Relaxed surfaces of Y3Ge6N11 (P4bm)

Miller indices refer to the conventional cell with roughly a = 10.4 Å, c = 5.2 Å. A slab's termination, or an adsorbate's site, needn't be the most stable one. Unless it was free, the lattice is the bulk crystal's, which may come from another functional.

A (210) slab (36 Ge, 66 N and 18 Y atoms), relaxed in r2SCAN+rVV10 with the first 50 atoms held:
120
Lattice="5.0852 0 0 0 22.8204 0 0 0 29.1727" pbc="T T F"
Y 0.079 0.829 12.099
N 3.603 6.616 12.214
Y 0.001 4.564 12.304
N 1.021 11.214 12.264
Ge 2.858 11.17 12.326
N 0.759 15.974 12.304
N 1.021 20.735 12.345
Ge 2.858 20.779 12.283
N 3.603 2.512 12.395
Y 0.079 8.299 12.51
N 3.603 12.714 12.999
Y 0.079 18.462 13.133
N 3.603 9.823 13.283
Ge 2.858 6.228 13.853
N 1.021 6.304 13.855
N 3.666 20.847 13.929
N 1.021 3.013 14.045
Ge 2.858 3.015 13.969
Ge 0.393 15.425 13.953
Ge 0.393 21.172 14.037
Ge 2.858 13.671 14.346
N 3.666 15.316 14.278
N 3.603 4.654 14.356
N 1.021 13.733 14.39
N 0.759 0 14.586
Y 0.001 11.41 14.586
N 1.021 9.087 14.783
Ge 2.858 9.15 14.827
N 3.603 18.166 14.816
N 3.666 7.504 14.895
Ge 0.393 1.649 15.136
N 1.021 19.807 15.128
N 3.666 1.973 15.244
Ge 0.393 7.396 15.22
Ge 2.858 19.805 15.204
N 1.021 16.516 15.318
Ge 2.858 16.592 15.32
N 3.603 12.998 15.89
Y 0.079 4.359 16.039
N 3.603 10.107 16.174
Y 0.079 14.521 16.663
N 1.021 2.086 16.828
Ge 2.858 11.65 16.847
N 3.603 20.308 16.778
Ge 2.858 2.042 16.89
N 0.759 6.846 16.868
N 1.021 11.607 16.909
Y 0.001 18.256 16.868
N 3.603 16.204 16.959
Y 0.079 21.991 17.074
N 3.847 15.552 7.532
N 0.831 19.824 7.748
Y 0.112 17.706 8.045
Ge 2.49 20.227 8.035
Y 0.144 13.969 8.065
N 3.397 21.618 8.632
N 3.471 18.827 8.682
Y 0.216 4.489 9.048
N 3.88 6.81 8.961
Ge 0.321 1.617 9.085
Ge 3.007 15.424 9.14
N 1.166 15.511 9.282
Ge 2.918 12.216 9.387
N 3.562 1.624 9.637
Ge 0.27 7.554 9.589
N 1.076 12.196 9.554
Ge 2.755 22.795 9.837
N 3.711 13.828 9.858
N 0.934 0.104 10.003
Y 5.033 20.599 9.983
N 3.591 4.448 10.315
N 1.184 6.143 10.302
N 3.704 16.614 10.349
Ge 2.848 18.249 10.315
N 0.832 9.004 10.398
N 1.013 18.227 10.354
Ge 3 6.175 10.512
Ge 0.414 10.761 10.534
N 3.676 11.077 10.63
N 0.973 3 10.668
Ge 0.428 16.528 10.663
Ge 2.805 2.852 10.773
N 3.558 22.196 11.394
Y 0.166 13.47 11.631
N 3.621 19.256 11.592
N 3.624 3.544 17.603
N 3.573 0.634 17.753
Y 5.071 9.231 17.919
Ge 0.233 6.264 18.448
N 0.966 19.992 18.443
Ge 2.807 20.023 18.422
N 3.467 6.34 18.457
N 3.678 11.559 18.556
Ge 0.395 12.059 18.622
N 0.919 4.561 18.695
Ge 2.749 4.671 18.667
Ge 2.956 16.694 18.652
N 0.722 13.828 18.751
N 1.135 16.696 18.82
N 3.568 18.415 18.833
Y 0.08 2.261 19.101
N 0.96 22.789 19.246
Ge 2.777 0.142 19.337
N 3.593 21.31 19.52
N 3.5 8.868 19.65
Ge 2.697 10.417 19.605
Ge 0.213 15.297 19.554
N 0.969 10.692 19.678
N 0.867 7.313 19.795
Ge 2.7 7.229 19.905
Ge 0.338 21.18 19.928
N 3.802 15.988 20.191
N 3.306 1.629 20.289
Y 0.101 18.244 20.307
N 3.328 4.527 20.533
Ge 2.457 2.909 21.141
Y 0.318 5.326 21.204
N 3.002 5.814 21.274
N 0.674 20.091 21.288
N 0.758 3.16 21.385

A (320) slab (48 Ge, 88 N and 24 Y atoms), relaxed in r2SCAN+rVV10 with the first 64 atoms held:
160
Lattice="5.0852 0 0 0 36.7968 0 0 0 28.3883" pbc="T T F"
N 3.666 16.575 11.97
Ge 2.858 35.9 12.144
Ge 2.858 14.951 12.242
N 3.603 19.47 12.151
Y 0.079 28.565 12.247
N 1.021 35.864 12.211
N 1.021 15.018 12.278
N 1.021 21.137 12.257
Ge 2.858 21.144 12.333
Ge 2.858 7.505 12.676
N 1.021 7.58 12.669
Y 0.001 12.737 12.761
Ge 2.858 17.97 12.846
N 0.759 31.136 12.761
N 1.021 17.894 12.853
Ge 2.858 4.331 13.189
N 1.021 10.457 13.244
N 1.021 4.338 13.265
Ge 2.858 10.524 13.28
N 1.021 26.407 13.311
Y 0.079 33.707 13.275
N 3.603 6.005 13.371
Ge 2.858 26.371 13.378
N 3.666 8.9 13.552
N 3.603 21.839 13.832
N 3.666 36.172 13.768
Ge 0.393 36.508 13.835
Ge 0.393 8.832 13.887
N 3.603 14.474 13.857
Y 0.079 23.545 13.917
N 3.603 27.986 13.855
N 0.759 1.415 14.176
Y 0.001 19.814 14.176
Y 0.079 16.082 14.436
Ge 0.393 3.12 14.517
N 3.603 11.641 14.498
N 3.603 17.789 14.52
N 3.603 25.153 14.495
Ge 0.393 30.795 14.465
N 3.666 3.455 14.584
N 3.666 30.728 14.801
N 1.021 13.22 15.041
Ge 2.858 13.256 14.974
N 3.603 33.622 14.982
Y 0.079 5.92 15.077
Ge 2.858 29.103 15.073
N 1.021 29.17 15.108
N 1.021 35.289 15.087
Ge 2.858 35.296 15.163
N 1.021 21.733 15.499
Ge 2.858 21.657 15.506
N 0.759 8.492 15.591
Y 0.001 26.89 15.591
N 1.021 32.047 15.684
Ge 2.858 32.123 15.677
Ge 2.858 18.483 16.02
N 1.021 3.763 16.142
Y 0.079 11.063 16.106
N 1.021 18.491 16.095
N 1.021 24.61 16.074
Ge 2.858 24.677 16.11
Ge 2.858 3.727 16.209
N 3.603 20.158 16.201
N 3.666 23.052 16.382
N 0.815 34.32 7.775
Ge 2.461 34.791 7.999
N 3.795 30.181 8.094
Y 0.028 32.242 8.315
N 3.375 36.261 8.38
Y 0.02 28.563 8.8
N 3.479 33.552 8.884
Ge 0.24 2.473 8.951
N 3.524 2.452 8.986
Ge 2.769 0.781 9.428
N 0.928 0.899 9.515
N 3.448 5.439 9.514
Ge 2.578 6.978 9.729
N 0.924 7.505 9.726
Ge 2.947 30.183 9.713
N 1.099 30.281 9.832
Y 4.994 35.364 9.837
N 0.942 3.719 10.049
Ge 2.787 3.86 10.017
N 0.695 17.502 10.005
Ge 2.912 26.946 10.189
N 1.053 27.057 10.517
Ge 2.813 33.134 10.547
N 3.634 28.69 10.578
N 0.98 33.135 10.602
N 0.993 11.661 10.654
Y 0.201 19.41 10.742
N 3.654 21.815 10.723
Ge 2.642 12.225 10.786
N 3.652 31.516 10.785
N 3.605 7.769 11
Y 0.232 9.404 11.008
N 3.559 0.393 11.058
Ge 0.383 31.477 11.061
Y 5.048 5.804 11.241
N 3.568 13.668 11.183
Ge 0.129 22.435 11.233
Ge 0.394 16.552 11.468
N 3.585 10.903 11.608
Ge 0.398 25.744 11.64
Y 0.082 1.95 11.732
N 3.532 3.545 11.678
N 3.677 26.13 11.727
N 3.597 34.286 11.7
N 0.802 23.971 11.773
N 0.726 15.672 16.626
N 3.694 13.394 16.678
Ge 0.41 13.881 16.705
N 3.619 35.929 16.709
N 3.639 5.27 16.774
Ge 0.407 22.963 16.755
N 3.612 28.566 16.782
Y 0.112 0.941 16.852
Y 0 34.049 16.876
Y 0.019 30.299 17.137
N 3.522 2.372 17.213
Ge 0.263 8.144 17.241
N 3.497 8.156 17.243
Ge 0.14 17.219 17.162
N 3.667 25.738 17.327
N 3.621 32.036 17.412
Y 0.115 20.226 17.618
N 0.937 6.45 17.673
Ge 2.763 6.55 17.655
N 3.79 18.085 17.729
Ge 2.741 12.335 17.839
N 1.011 12.641 17.886
N 3.562 10.807 18.021
Ge 3.024 27.305 18.025
N 1.23 27.062 18.202
Y 0.091 4.29 18.384
N 1.008 35.803 18.412
Ge 2.853 35.915 18.383
N 0.927 9.244 18.528
N 0.503 22.633 18.499
Ge 2.76 9.238 18.563
Y 0.152 24.999 18.654
N 0.948 1.985 18.811
Ge 2.775 2.173 18.871
Ge 3.015 32.642 19.052
N 1.184 32.662 19.207
N 3.575 34.406 19.193
N 3.585 0.55 19.318
N 0.81 29.777 19.286
Ge 0.283 28.079 19.352
N 3.375 6.619 19.525
N 3.357 3.706 19.675
N 3.899 27.163 19.689
Ge 0.324 0.638 19.924
Ge 0.243 31.326 19.989
Y 0.367 7.518 20.086
N 3.096 7.999 20.119
Y 0.406 34.577 20.17
Ge 2.496 5.109 20.317
N 0.796 5.351 20.536
N 3.769 31.87 20.563

A (310) slab (48 Ge, 88 N and 24 Y atoms), relaxed in r2SCAN+rVV10 with the first 56 atoms held:
160
Lattice="5.0852 0 0 0 32.2729 0 0 0 28.161" pbc="T T F"
N 3.666 0.683 11.808
Y 0.079 21.86 12.002
N 3.666 6.208 12.244
Y 0.079 16.578 12.292
Ge 0.393 6.514 12.397
Ge 2.858 19.446 12.516
N 1.021 19.498 12.461
N 3.603 3.428 12.744
N 3.603 27.531 12.948
N 1.021 1.724 13.007
Ge 2.858 1.799 13.02
Ge 2.858 11.141 12.989
N 1.021 11.128 13.064
N 3.603 30.433 13.075
N 0.759 8.068 13.174
N 0.759 24.205 13.174
N 1.021 5.009 13.284
Ge 2.858 14.338 13.329
N 1.021 14.413 13.342
N 3.603 17.977 13.273
Ge 2.858 4.996 13.359
N 3.603 20.879 13.401
N 3.603 12.708 13.605
Ge 2.858 28.964 13.833
N 1.021 28.912 13.888
Ge 0.393 9.623 13.952
N 3.666 9.929 14.105
Y 0.079 31.832 14.056
Y 0.079 26.55 14.347
N 3.666 15.453 14.541
N 3.603 1.183 14.587
N 1.021 17.037 14.654
Ge 2.858 17.092 14.706
Ge 0.393 23.427 14.729
Y 0.001 3.227 14.788
Ge 0.393 15.3 14.847
Y 0.001 19.364 14.788
Ge 2.858 21.636 14.87
N 1.021 21.691 14.922
N 3.603 5.271 14.989
N 3.666 23.274 15.035
Y 0.079 12.178 15.229
Y 0.079 6.896 15.519
N 3.666 28.799 15.471
Ge 0.393 29.105 15.624
N 1.021 9.816 15.688
Ge 2.858 9.764 15.743
N 3.603 26.019 15.971
Ge 2.858 1.459 16.217
N 3.603 17.849 16.175
N 1.021 24.315 16.234
Ge 2.858 24.39 16.247
N 1.021 1.446 16.291
N 3.603 20.751 16.303
N 0.759 14.523 16.402
N 0.759 30.659 16.402
N 3.595 28.894 7.718
N 3.572 2.43 7.822
Ge 0.442 10.331 7.899
N 1.018 4.184 8.16
Ge 2.956 8.449 8.171
Y 0.267 13.205 8.319
Y 4.859 30.463 8.401
Ge 0.089 2.665 8.549
N 3.945 15.478 8.506
N 3.349 21.872 8.5
Y 0.233 22.976 8.54
N 3.908 24.797 8.454
Y 4.653 27.051 8.541
Ge 2.716 3.8 8.55
Y 0.143 6.481 8.617
N 1.082 8.678 8.57
N 3.719 10.177 8.571
Ge 0.292 16.167 9.283
N 0.851 28.865 9.344
Ge 2.627 28.986 9.308
N 3.622 12.962 9.531
N 3.636 4.901 9.628
Ge 2.856 11.306 9.747
N 1.022 11.449 9.688
N 3.677 7.764 9.85
N 1.232 14.677 9.755
Ge 2.751 20.783 9.778
Ge 3.041 14.658 9.944
N 0.965 20.772 9.889
Ge 2.977 24.226 9.927
N 0.769 2.033 10.069
N 3.662 22.454 10.067
N 3.462 30.504 10.089
N 3.439 27.611 10.218
N 0.763 17.511 10.309
N 1.167 23.957 10.277
Ge 2.899 6.338 10.607
N 1.067 6.249 10.684
Y 0.097 9.29 10.671
Ge 0.373 19.25 10.698
N 3.634 19.572 10.819
Y 0.176 3.902 11.347
Ge 0.39 0.82 11.433
N 3.601 10.843 11.365
N 3.619 24.988 11.463
Y 5.076 12.804 11.639
Ge 0.384 25.013 11.586
Ge 2.8 26.655 11.621
Y 5.06 28.928 11.605
Ge 2.86 31.292 11.615
N 3.645 14.92 11.672
N 1.026 31.402 11.716
N 0.994 26.703 11.774
N 3.578 8.265 16.424
N 1.023 27.576 16.45
N 1.005 4.785 16.462
Ge 2.83 4.663 16.561
Ge 2.847 27.597 16.566
N 3.594 11.185 16.685
N 3.62 3.039 16.766
Ge 2.839 19.322 17.049
N 1.018 19.176 17.186
Ge 0.427 32.181 17.217
Y 0.162 22.301 17.287
N 3.654 0.349 17.523
Y 0.076 17.036 17.586
N 3.631 5.798 17.778
N 0.973 7.31 17.751
N 3.536 23.675 17.848
Ge 2.787 7.404 17.87
Y 0.059 9.484 17.934
Ge 0.329 13.732 17.931
N 0.945 11.982 17.983
Ge 0.363 5.56 18.13
Ge 2.805 11.973 18.099
Y 5.072 25.938 18.091
N 3.594 13.651 18.214
N 3.612 27.947 18.197
Y 0.106 2.479 18.425
N 3.706 19.042 18.708
N 3.455 1.044 18.822
Y 0.12 29.527 18.896
Ge 0.393 19.601 18.963
N 0.862 32.001 18.977
N 3.435 8.542 19.139
Ge 2.668 14.843 19.156
N 0.756 4.319 19.322
N 3.567 16.335 19.29
N 0.588 21.317 19.315
N 0.896 23.976 19.336
Ge 2.618 31.739 19.29
Ge 2.656 24.186 19.352
N 0.98 14.467 19.503
Ge 2.71 17.861 19.619
Ge 2.567 27.295 19.556
N 0.87 27.573 19.65
N 3.303 11.425 19.84
N 0.987 18.052 19.797
N 3.423 25.73 19.783
N 3.244 30.198 19.791
Ge 2.539 9.733 20.022
N 0.815 9.913 20.24
Y 0.376 11.978 20.284
Ge 4.976 22.742 20.265
